Relaxed structures from a DFT study of the aqueous equilibrium [In(H2O)6]³⁺ + I⁻ ⇌ [InI(H2O)5]²⁺ + H2O

They can include metastable forms and fragments. Learned potentials proposed many of the starting structures.

A dissolved species (10 H, 1 I, 1 In and 5 O atoms, charge +2, singlet), relaxed in B3LYP-D4 in a continuum of water:
17
pbc="F F F"
In 0.142 0.519 0.309
I 0.834 2.542 2.018
O 2.227 -0.185 -0.162
O 0.061 -1.088 1.895
O -0.485 -1.126 -1.081
O 0.211 1.698 -1.595
O -2.07 0.913 0.339
H 2.589 -0.806 0.495
H 2.326 -0.625 -1.025
H -0.554 -0.916 2.63
H -0.187 -1.962 1.544
H -1.244 -1.653 -0.773
H 0.215 -1.766 -1.299
H 1.077 2.09 -1.807
H -0.052 1.192 -2.385
H -2.593 0.402 -0.304
H -2.499 0.772 1.202

A dissolved species (12 H, 1 I, 1 In and 6 O atoms, charge +2, singlet), relaxed in B3LYP-D4 in a continuum of water:
20
pbc="F F F"
In 0.226 0.401 -0.181
I 1.437 2.643 -1.192
O -1.145 -0.02 -2.01
O -0.711 -1.453 0.576
O 0.174 1.133 2.034
O -1.825 1.523 0.213
O 2.069 -0.446 0.972
O 1.302 -1.097 -1.677
H -0.605 1.686 2.216
H 2.475 0.174 1.602
H -2.054 -0.287 -1.792
H 1.324 -2.007 -1.336
H -2.489 0.951 0.636
H -1.651 -1.549 0.342
H 0.151 0.422 2.697
H -0.774 -0.74 -2.548
H -0.66 -1.563 1.542
H -2.261 1.879 -0.579
H 2.797 -0.758 0.408
H 2.219 -0.891 -1.923

A dissolved species (10 H, 1 I, 1 In and 5 O atoms, charge +2, singlet), relaxed in B3LYP-D4 in a continuum of water:
17
pbc="F F F"
In 0.003 0.589 -0.208
I 0.239 3.246 -0.818
O -2.241 0.515 -0.136
O -0.172 -1.6 0.253
O -0.046 0.827 2.033
O 2.201 0.104 -0.279
O -0.22 -0.164 -2.311
H -0.059 -0.023 2.51
H -2.609 0.504 0.766
H -1.027 -1.86 0.637
H -0.243 -1.135 -2.38
H 2.746 0.566 0.383
H -2.639 -0.246 -0.596
H 0.509 -1.95 0.853
H 2.42 -0.841 -0.189
H 0.682 1.339 2.427
H 0.458 0.129 -2.945

A dissolved species (10 H, 1 I, 1 In and 5 O atoms, charge +2, singlet), relaxed in B3LYP-D4 in a continuum of water:
17
pbc="F F F"
In 0.469 -0.229 -0.332
I 2.508 -1.635 -1.503
O -1.186 0.92 0.651
O 1.04 -0.659 1.806
O -1.071 -1.874 -0.412
O -0.454 0.607 -2.197
O 1.538 1.739 -0.18
H -0.892 1.588 1.295
H -1.845 0.374 1.116
H 1.557 -1.466 1.978
H 0.287 -0.688 2.422
H -1.987 -1.596 -0.235
H -0.896 -2.616 0.194
H -1.244 1.152 -2.033
H -0.723 -0.056 -2.858
H 0.995 2.513 -0.414
H 1.904 1.926 0.703

A dissolved species with 12 outer waters (34 H, 1 I, 1 In and 17 O atoms, charge +2, singlet), relaxed in B3LYP-D4 in a continuum of water:
53
pbc="F F F"
In 0.926 -0.533 -0.995
I 2.771 -2.482 -1.735
O -0.543 1.059 -0.47
O 1.505 -0.513 1.17
O -0.738 -1.973 -0.63
O 0.169 -0.176 -3.068
O 2.283 1.198 -1.419
H -0.267 1.705 0.229
H -1.409 0.663 -0.18
H 1.824 -1.39 1.534
H 0.778 -0.218 1.784
H -1.523 -1.496 -0.24
H -0.499 -2.72 -0.003
H 0.186 0.798 -3.244
H -0.768 -0.506 -3.174
H 1.797 1.851 -1.986
H 2.558 1.647 -0.58
O 0.699 2.492 -3.179
H 1.082 2.896 -4
H 0.033 3.117 -2.855
O -2.193 -1.42 -3.135
H -1.882 -1.961 -2.387
H -2.987 -0.958 -2.785
O 2.837 1.941 1.118
H 3.7 2.149 1.506
H 2.632 1.012 1.359
O -4.445 -0.199 -1.955
H -4.7 0.693 -2.241
H -5.261 -0.723 -2.007
O 1.837 3.482 -5.44
H 2.238 4.359 -5.325
H 1.211 3.596 -6.174
O -3.036 -0.227 2.855
H -2.096 0.057 2.955
H -3.563 0.506 3.207
O 2.198 -2.86 2.201
H 3.056 -3.238 1.953
H 2.184 -2.823 3.192
O -0.353 0.458 2.886
H 0.024 0.445 3.78
H -0.229 1.382 2.562
O -0.022 -3.941 0.987
H 0.774 -3.618 1.474
H -0.682 -4.133 1.671
O 0.26 2.728 1.512
H 0.02 3.665 1.568
H 1.243 2.683 1.45
O -2.695 -0.367 0.172
H -3.006 -0.311 1.109
H -3.459 -0.295 -0.441
O 2.074 -2.731 4.912
H 1.176 -2.916 5.232
H 2.281 -1.851 5.266

A dissolved species with 12 outer waters (36 H, 1 I, 1 In and 18 O atoms, charge +2, singlet), relaxed in B3LYP-D4 in a continuum of water:
56
pbc="F F F"
In 0.413 1.2 -0.066
I 1.593 3.678 -0.421
O -0.767 1.153 -2.044
O -0.572 -0.743 0.317
O 0.235 1.461 2.318
O -1.685 2.223 0.365
O 2.304 0.304 0.885
O 1.78 0.142 -1.721
H -0.385 2.16 2.628
H 2.511 0.466 1.832
H -1.757 1.159 -2.032
H 1.275 -0.245 -2.464
H -1.705 2.778 1.178
H -1.564 -0.627 0.268
H -0.077 0.602 2.692
H -0.545 0.397 -2.629
H -0.403 -1.029 1.262
H -2.076 2.785 -0.36
H 2.476 -0.645 0.677
H 2.247 -0.635 -1.329
O 0.17 -2.836 -1.344
H -0.192 -2.163 -0.721
H -0.361 -3.635 -1.212
O 4.999 -3.445 -0.72
H 4.96 -4.377 -0.453
H 5.273 -3.472 -1.651
O -3.157 -0.071 0.276
H -3.732 -0.335 1.01
H -2.822 0.833 0.491
O 2.685 0.967 3.54
H 1.841 1.438 3.376
H 3.35 1.645 3.737
O -0.093 -1.153 -3.459
H 0.4 -1.406 -4.255
H -0.01 -1.905 -2.818
O -2.955 3.572 -1.592
H -2.367 4.007 -2.228
H -3.242 2.744 -2.035
O -1.508 3.531 2.762
H -1.13 4.425 2.8
H -2.248 3.532 3.39
O 2.261 -1.766 3.804
H 2.564 -0.832 3.788
H 2.797 -2.215 3.132
O -3.498 0.938 -2.298
H -3.357 0.254 -2.999
H -3.621 0.448 -1.458
O -0.209 -1.182 2.896
H -0.895 -1.644 3.401
H 0.669 -1.498 3.242
O -2.802 -0.899 -4.203
H -1.862 -1.062 -3.963
H -3.231 -1.766 -4.15
O 2.658 -2.066 -0.322
H 1.893 -2.594 -0.631
H 3.475 -2.594 -0.488
